Relaxed structures from a DFT study of interstitial H at the As core of the 30° Shockley partial in GaAs (F-43m)

They can include metastable forms and reference structures, such as a clean host or a free molecule. Learned potentials proposed many of the starting structures, and made any amorphous part.

The defect in the dipole's cell (As288Ga288H, charge -2, net moment 1 μB), relaxed in r2SCAN:
577
Lattice="21.4436 -19.6645 0.9696 20.3312 19.6645 -0.8532 0 0 16.0337" pbc="T T T"
As 12.495 9.407 -0.364
Ga 28.731 10.247 -0.287
As 17.193 6.129 -0.19
As 24.155 6.128 -0.154
Ga 19.512 6.941 -0.155
Ga 26.46 6.949 -0.207
As 19.491 9.396 -0.165
As 26.433 9.4 -0.209
Ga 14.829 10.216 -0.237
Ga 21.809 10.214 -0.157
As 14.854 12.677 -0.207
Ga 24.218 3.676 -0.102
As 21.816 12.669 -0.12
Ga 17.186 13.487 -0.131
Ga 24.131 13.492 -0.148
As 24.165 15.945 -0.067
Ga 15.112 0.399 0.026
As 17.247 15.942 -0.043
Ga 19.578 16.775 -0.012
As 12.835 -0.443 0.072
Ga 26.859 -2.857 0.232
Ga 12.947 -2.891 0.261
Ga 10.704 -6.183 0.444
As 10.674 -3.749 0.429
As 31.641 -3.584 0.392
Ga 31.623 -6.066 0.492
As 8.394 -6.984 0.599
Ga 6.147 -2.889 0.733
H 9.231 -0.58 0.802
Ga 33.998 -2.806 0.861
As 6.27 -0.422 0.919
Ga 3.998 0.422 0.963
As 41.191 -0.426 1.119
Ga 38.914 0.413 1.171
As 4.237 2.878 1.213
As 34.159 -0.364 1.281
Ga 6.602 3.672 1.289
As 6.644 6.138 1.38
Ga 34.489 3.748 1.507
As 34.529 6.188 1.536
Ga 8.989 6.926 1.55
Ga 11.329 10.254 1.613
As 11.413 2.81 1.682
As 32.188 2.998 1.674
As 13.687 6.127 1.716
Ga 29.91 7.007 1.67
As 29.893 9.444 1.693
Ga 13.733 3.665 1.789
Ga 27.678 3.685 1.847
As 27.623 6.141 1.789
Ga 16.013 6.942 1.8
As 16.001 9.401 1.781
As 22.963 9.391 1.843
Ga 18.326 10.214 1.836
Ga 25.273 10.207 1.806
As 25.264 12.654 1.843
As 18.432 2.856 1.899
As 25.382 2.859 1.906
Ga 20.741 3.67 1.912
As 20.68 6.124 1.857
Ga 22.991 6.939 1.85
As 18.343 12.671 1.875
Ga 20.665 13.491 1.895
As 23.22 -0.419 2.041
As 30.04 -0.407 1.95
Ga 18.566 0.404 2.036
Ga 25.518 0.405 2.004
As 20.716 15.946 1.98
Ga 23.037 16.781 1.961
As 16.273 -0.417 2.058
Ga 11.743 0.394 2.081
As 18.726 -16.788 2.212
Ga 21.042 -15.959 2.183
As 21.044 -3.686 2.182
Ga 16.398 -2.868 2.192
Ga 23.354 -2.871 2.186
As 21.108 -13.503 2.255
Ga 16.501 -12.668 2.311
Ga 23.431 -12.685 2.269
As 16.505 -10.219 2.33
As 23.452 -10.227 2.291
Ga 18.814 -9.405 2.288
Ga 25.778 -9.416 2.337
As 18.792 -6.953 2.266
As 25.769 -6.958 2.305
Ga 14.154 -6.15 2.329
Ga 21.102 -6.138 2.252
As 14.108 -3.701 2.266
As 28.051 -3.678 2.28
Ga 30.37 -2.82 2.317
As 9.538 -0.612 2.289
Ga 11.875 -9.417 2.441
As 11.854 -6.975 2.446
Ga 28.094 -6.135 2.375
Ga 32.166 0.658 2.375
As 30.451 -10.258 2.481
As 32.792 -6.932 2.533
Ga 9.554 -3.037 2.496
Ga 7.237 -6.2 2.63
As 7.241 -3.766 2.706
Ga 35.134 -6.149 2.756
As 35.188 -3.691 2.844
Ga 37.545 -2.891 2.941
As 2.846 -0.417 2.961
Ga 0.56 0.417 3.028
Ga 7.417 0.421 2.97
As 37.778 -0.437 3.157
Ga 35.499 0.365 3.25
As 7.778 2.847 3.315
As 35.615 2.853 3.46
Ga 10.168 3.589 3.619
As 10.16 6.077 3.591
Ga 33.378 7.005 3.553
As 12.494 9.407 3.646
Ga 31.083 3.854 3.688
As 31.051 6.268 3.678
Ga 12.49 6.929 3.695
Ga 28.739 10.23 3.723
As 14.934 2.851 3.834
As 28.841 2.865 3.839
As 17.192 6.128 3.82
Ga 26.464 6.953 3.8
As 19.491 9.395 3.843
As 26.434 9.401 3.8
Ga 14.826 10.22 3.773
As 14.848 12.684 3.804
As 21.915 2.854 3.927
Ga 17.25 3.672 3.884
Ga 24.216 3.672 3.905
As 24.159 6.126 3.852
Ga 19.511 6.94 3.854
Ga 21.808 10.213 3.852
As 21.816 12.667 3.889
Ga 17.181 13.49 3.882
Ga 24.131 13.489 3.866
As 24.168 15.943 3.943
As 19.754 -0.416 4.045
Ga 22.05 0.402 4.031
Ga 28.911 0.384 3.975
As 17.237 15.946 3.977
Ga 19.569 16.778 4
As 12.831 -0.439 4.127
As 26.628 -0.42 4.051
Ga 15.113 0.401 4.056
As 22.188 -16.784 4.178
Ga 17.578 -15.964 4.234
Ga 24.524 -15.961 4.193
As 17.571 -3.687 4.198
As 24.532 -3.692 4.214
Ga 19.871 -2.867 4.172
Ga 26.848 -2.865 4.249
As 17.642 -13.506 4.298
As 24.59 -13.502 4.274
Ga 19.954 -12.685 4.267
Ga 26.926 -12.694 4.344
As 19.969 -10.228 4.289
Ga 15.348 -9.405 4.342
Ga 22.286 -9.412 4.291
As 15.324 -6.959 4.323
As 22.269 -6.958 4.266
Ga 17.627 -6.138 4.267
Ga 24.588 -6.146 4.293
Ga 12.952 -2.892 4.274
As 13.044 -10.224 4.422
As 26.953 -10.228 4.356
As 29.298 -6.935 4.407
As 31.656 -3.583 4.397
Ga 29.287 -9.411 4.46
Ga 10.704 -6.187 4.482
Ga 31.627 -6.067 4.498
As 10.68 -3.747 4.511
As 8.395 -6.995 4.614
Ga 6.154 -2.902 4.757
Ga 34.035 -2.845 4.854
As 6.292 -0.44 4.943
Ga 32.248 0.654 4.858
Ga 4.016 0.417 4.978
As 41.163 -0.422 5.133
Ga 38.873 0.413 5.204
As 4.238 2.876 5.224
As 34.366 -0.431 5.277
Ga 6.596 3.677 5.314
As 6.644 6.14 5.389
Ga 34.509 3.754 5.48
As 34.536 6.193 5.533
As 32.225 2.978 5.636
Ga 8.99 6.923 5.564
Ga 11.327 10.254 5.623
As 11.398 2.795 5.691
As 13.682 6.117 5.726
Ga 29.904 7.012 5.711
As 29.893 9.445 5.719
Ga 13.722 3.65 5.803
Ga 27.669 3.687 5.826
As 27.618 6.142 5.798
Ga 16.008 6.938 5.808
As 15.999 9.398 5.787
Ga 18.325 10.21 5.844
Ga 25.273 10.207 5.817
As 30.237 -0.349 5.945
As 18.438 2.857 5.907
As 25.375 2.857 5.915
Ga 20.745 3.671 5.921
As 20.682 6.125 5.865
Ga 22.994 6.939 5.856
As 22.963 9.391 5.851
As 18.343 12.666 5.88
As 25.265 12.654 5.856
Ga 20.664 13.489 5.903
Ga 18.594 0.405 6.035
Ga 25.482 0.404 6.039
As 20.716 15.943 5.984
Ga 23.035 16.78 5.971
As 16.311 -0.421 6.056
As 23.195 -0.423 6.061
Ga 11.594 0.36 6.098
As 18.717 -16.787 6.224
Ga 21.038 -15.96 6.195
As 21.04 -3.687 6.191
Ga 16.408 -2.873 6.196
Ga 23.349 -2.873 6.196
As 21.106 -13.502 6.264
Ga 16.506 -12.665 6.314
Ga 23.43 -12.684 6.279
As 16.506 -10.217 6.337
As 23.454 -10.225 6.3
Ga 18.814 -9.404 6.296
Ga 25.781 -9.412 6.349
As 18.79 -6.953 6.274
As 25.777 -6.951 6.314
Ga 14.163 -6.155 6.334
Ga 21.1 -6.139 6.261
As 14.12 -3.707 6.272
As 28.073 -3.659 6.285
Ga 30.398 -2.782 6.316
Ga 11.885 -9.447 6.445
As 11.876 -7.016 6.447
Ga 28.104 -6.122 6.383
As 30.451 -10.261 6.491
As 32.788 -6.932 6.544
Ga 7.239 -6.194 6.645
Ga 9.538 -2.972 6.564
As 7.241 -3.762 6.733
Ga 35.128 -6.148 6.775
As 35.172 -3.688 6.878
Ga 37.523 -2.878 6.959
As 9.582 -0.606 7.035
As 2.842 -0.419 6.959
Ga 0.566 0.418 7.019
Ga 7.4 0.394 6.994
As 37.697 -0.417 7.199
Ga 35.405 0.447 7.332
As 7.765 2.832 7.323
As 35.596 2.905 7.479
Ga 10.157 3.572 7.632
As 10.158 6.066 7.603
Ga 33.379 6.981 7.562
Ga 31.083 3.73 7.674
As 31.071 6.18 7.677
Ga 12.486 6.926 7.703
As 12.493 9.404 7.653
Ga 28.729 10.241 7.734
As 14.941 2.843 7.84
As 28.811 2.886 7.838
As 17.194 6.129 7.827
Ga 26.459 6.945 7.811
As 26.432 9.395 7.81
Ga 14.826 10.213 7.781
As 14.852 12.675 7.81
Ga 28.994 0.442 7.91
As 21.916 2.853 7.938
Ga 17.25 3.674 7.89
Ga 24.218 3.675 7.914
As 24.154 6.126 7.863
Ga 19.512 6.941 7.862
As 19.49 9.396 7.852
Ga 21.807 10.213 7.861
As 21.812 12.667 7.899
Ga 17.184 13.486 7.886
Ga 24.126 13.492 7.876
As 26.695 -0.409 8.029
Ga 15.156 0.391 8.049
As 17.243 15.941 7.973
As 24.16 15.943 7.955
Ga 19.573 16.775 8.004
As 12.895 -0.44 8.087
As 19.746 -0.417 8.063
Ga 22.037 0.4 8.051
As 22.19 -16.784 8.185
Ga 17.578 -15.957 8.248
Ga 24.526 -15.961 8.206
As 17.57 -3.69 8.21
As 24.539 -3.685 8.22
Ga 19.869 -2.869 8.182
Ga 26.857 -2.857 8.249
As 17.639 -13.499 8.308
As 24.59 -13.502 8.282
Ga 19.952 -12.682 8.276
As 19.97 -10.225 8.298
Ga 22.287 -9.409 8.299
As 15.323 -6.965 8.335
As 22.272 -6.954 8.274
Ga 17.625 -6.141 8.277
Ga 24.592 -6.141 8.3
Ga 12.954 -2.895 8.276
Ga 26.929 -12.702 8.359
As 13.043 -10.244 8.436
As 26.953 -10.234 8.367
Ga 15.344 -9.413 8.352
As 29.294 -6.936 8.416
As 31.641 -3.583 8.409
Ga 29.286 -9.412 8.468
Ga 10.732 -6.257 8.48
Ga 31.622 -6.066 8.509
As 10.721 -3.853 8.487
As 8.399 -6.994 8.625
Ga 6.134 -2.868 8.769
Ga 33.998 -2.805 8.877
As 6.219 -0.412 8.977
Ga 3.963 0.416 9.001
As 41.185 -0.425 9.123
Ga 38.91 0.414 9.18
As 4.23 2.872 9.239
As 34.161 -0.363 9.297
Ga 6.603 3.65 9.332
As 6.645 6.122 9.405
Ga 34.489 3.748 9.525
As 34.528 6.189 9.555
Ga 8.988 6.919 9.572
Ga 11.327 10.252 9.63
As 11.416 2.782 9.699
As 32.188 2.997 9.691
As 13.685 6.12 9.732
Ga 29.909 7.001 9.688
As 29.895 9.436 9.711
Ga 13.726 3.654 9.805
As 27.622 6.137 9.807
Ga 16.01 6.939 9.816
As 15.999 9.399 9.798
Ga 25.274 10.211 9.823
As 9.497 -0.625 9.938
As 18.436 2.857 9.915
As 25.381 2.857 9.924
Ga 20.743 3.672 9.928
Ga 27.677 3.682 9.865
As 20.682 6.125 9.874
Ga 22.992 6.941 9.867
As 22.964 9.392 9.86
Ga 18.324 10.212 9.853
As 18.338 12.669 9.891
As 25.269 12.657 9.86
Ga 20.659 13.489 9.912
As 30.04 -0.406 9.968
Ga 25.517 0.404 10.023
As 20.705 15.943 9.997
Ga 23.023 16.779 9.98
As 16.308 -0.42 10.076
As 23.218 -0.419 10.061
Ga 11.696 0.34 10.076
Ga 18.588 0.406 10.055
As 18.724 -16.787 10.228
Ga 21.039 -15.958 10.201
As 21.043 -3.685 10.2
Ga 16.407 -2.872 10.208
Ga 23.353 -2.87 10.204
As 21.107 -13.501 10.271
Ga 16.5 -12.667 10.328
Ga 23.429 -12.684 10.286
As 16.504 -10.218 10.349
As 23.451 -10.227 10.308
Ga 18.813 -9.404 10.305
As 18.791 -6.953 10.284
As 25.768 -6.958 10.323
Ga 14.162 -6.154 10.345
Ga 21.101 -6.138 10.27
As 14.121 -3.706 10.28
As 28.05 -3.678 10.297
Ga 30.37 -2.819 10.334
Ga 25.778 -9.417 10.357
Ga 28.093 -6.135 10.393
Ga 32.167 0.657 10.392
As 30.45 -10.263 10.498
Ga 11.888 -9.456 10.462
As 11.882 -7.029 10.471
As 32.791 -6.934 10.549
Ga 9.569 -2.976 10.483
Ga 7.241 -6.178 10.649
As 7.256 -3.745 10.726
Ga 35.133 -6.149 10.773
As 35.187 -3.691 10.86
Ga 37.544 -2.89 10.958
As 2.795 -0.42 10.98
Ga 7.536 0.339 11.023
Ga 0.526 0.419 11.044
As 37.781 -0.437 11.172
Ga 35.502 0.365 11.267
As 7.799 2.804 11.339
As 35.615 2.854 11.479
Ga 10.173 3.573 11.635
As 10.165 6.067 11.607
Ga 33.38 7 11.579
Ga 31.083 3.853 11.706
As 31.051 6.267 11.696
Ga 12.489 6.929 11.708
As 12.495 9.407 11.661
Ga 28.738 10.233 11.737
As 14.937 2.848 11.847
As 17.193 6.128 11.835
Ga 26.464 6.953 11.817
As 26.434 9.401 11.816
Ga 14.826 10.221 11.79
As 14.847 12.684 11.821
As 21.915 2.854 11.945
As 28.841 2.865 11.857
Ga 17.249 3.672 11.898
Ga 24.216 3.673 11.922
As 24.159 6.126 11.869
Ga 19.511 6.94 11.87
As 19.491 9.395 11.859
Ga 21.807 10.213 11.868
As 21.814 12.666 11.905
Ga 17.18 13.49 11.899
Ga 24.127 13.492 11.878
Ga 28.912 0.384 11.993
As 17.234 15.946 11.994
As 24.164 15.943 11.955
Ga 19.566 16.778 12.019
As 12.849 -0.437 12.12
As 19.755 -0.415 12.072
As 26.628 -0.42 12.069
Ga 15.119 0.396 12.052
Ga 22.05 0.402 12.054
As 22.182 -16.783 12.196
Ga 24.52 -15.958 12.213
As 17.571 -3.686 12.221
As 24.531 -3.692 12.232
Ga 19.871 -2.867 12.192
Ga 17.577 -15.964 12.251
As 17.641 -13.505 12.316
As 24.587 -13.5 12.291
Ga 19.953 -12.684 12.284
As 19.968 -10.228 12.307
Ga 22.285 -9.412 12.308
As 15.325 -6.957 12.346
As 22.268 -6.957 12.284
Ga 17.627 -6.137 12.288
Ga 24.587 -6.145 12.31
Ga 12.948 -2.889 12.275
Ga 26.847 -2.865 12.266
Ga 26.928 -12.701 12.365
As 26.954 -10.233 12.374
Ga 15.348 -9.403 12.363
As 29.298 -6.936 12.423
As 31.656 -3.583 12.414
As 13.047 -10.231 12.456
Ga 29.287 -9.413 12.476
Ga 10.717 -6.204 12.472
Ga 31.627 -6.067 12.515
As 10.694 -3.782 12.48
As 8.401 -6.994 12.624
Ga 6.142 -2.876 12.765
Ga 34.036 -2.845 12.871
Ga 32.25 0.653 12.875
As 6.224 -0.42 12.962
Ga 3.97 0.418 12.981
As 41.155 -0.422 13.159
Ga 38.868 0.412 13.227
As 4.235 2.873 13.238
As 34.37 -0.431 13.295
Ga 6.61 3.648 13.322
As 6.647 6.122 13.406
Ga 34.51 3.753 13.501
As 34.537 6.192 13.558
Ga 8.99 6.919 13.574
Ga 11.327 10.253 13.638
As 11.416 2.788 13.707
As 32.226 2.977 13.654
As 13.686 6.122 13.74
Ga 29.905 7.014 13.728
As 29.893 9.448 13.733
As 9.418 -0.576 13.811
Ga 13.724 3.657 13.813
Ga 27.67 3.689 13.843
As 27.619 6.143 13.815
Ga 16.011 6.94 13.823
As 16.001 9.4 13.804
Ga 25.275 10.212 13.831
As 18.435 2.857 13.924
As 25.375 2.858 13.932
Ga 20.744 3.671 13.938
As 20.682 6.125 13.881
Ga 22.994 6.94 13.873
As 22.965 9.393 13.867
Ga 18.326 10.211 13.861
As 18.344 12.667 13.897
As 25.27 12.659 13.866
Ga 20.665 13.489 13.918
As 30.239 -0.35 13.962
As 20.716 15.943 14.002
Ga 23.036 16.78 13.982
As 16.291 -0.418 14.076
As 23.195 -0.422 14.082
Ga 11.602 0.338 14.092
Ga 18.58 0.405 14.059
Ga 25.482 0.404 14.057
As 18.715 -16.788 14.241
Ga 21.034 -15.959 14.211
As 21.04 -3.687 14.211
Ga 16.4 -2.869 14.217
Ga 23.349 -2.872 14.214
As 21.105 -13.502 14.282
Ga 16.506 -12.664 14.334
Ga 23.429 -12.682 14.295
As 23.453 -10.224 14.316
Ga 18.814 -9.403 14.315
As 18.79 -6.952 14.295
As 25.777 -6.95 14.33
Ga 21.099 -6.139 14.28
As 14.11 -3.698 14.287
As 28.074 -3.659 14.302
Ga 30.399 -2.783 14.333
As 16.506 -10.216 14.357
Ga 25.781 -9.411 14.363
Ga 14.158 -6.146 14.354
Ga 28.105 -6.122 14.399
As 30.451 -10.264 14.506
Ga 11.881 -9.431 14.472
As 11.866 -6.996 14.469
Ga 9.534 -2.879 14.475
As 32.788 -6.933 14.56
Ga 7.243 -6.179 14.649
As 7.256 -3.747 14.727
Ga 35.128 -6.148 14.792
As 35.172 -3.688 14.896
Ga 37.524 -2.878 14.977
As 2.835 -0.419 14.982
Ga 0.562 0.418 15.048
Ga 7.527 0.364 14.977
As 37.698 -0.418 15.223
As 7.787 2.819 15.345
Ga 35.406 0.445 15.352
As 35.598 2.902 15.498
Ga 10.163 3.584 15.626
As 10.164 6.074 15.617
Ga 33.376 6.99 15.583
Ga 31.084 3.733 15.691
As 31.071 6.183 15.694
Ga 12.49 6.931 15.716
Ga 28.996 0.443 15.926
As 14.935 2.851 15.855
As 28.812 2.887 15.854
Ga 17.249 3.673 15.907
As 26.697 -0.408 16.045
As 21.915 2.854 15.955
As 19.738 -0.417 16.083
Ga 22.032 0.401 16.069
As 22.19 -16.784 16.201
Ga 24.525 -15.958 16.213
As 17.565 -3.687 16.229
As 24.54 -3.685 16.237
Ga 19.865 -2.868 16.201
Ga 17.578 -15.958 16.266
As 17.64 -13.5 16.326
As 24.59 -13.5 16.297
Ga 19.953 -12.683 16.294
As 19.971 -10.226 16.315
Ga 22.288 -9.41 16.316
As 22.273 -6.954 16.291
Ga 17.622 -6.139 16.297
Ga 24.593 -6.141 16.316
Ga 26.929 -12.699 16.365
As 26.953 -10.232 16.38
Ga 15.342 -9.408 16.37
As 15.318 -6.959 16.353
As 29.294 -6.936 16.432
As 13.038 -10.231 16.46
Ga 29.286 -9.412 16.482
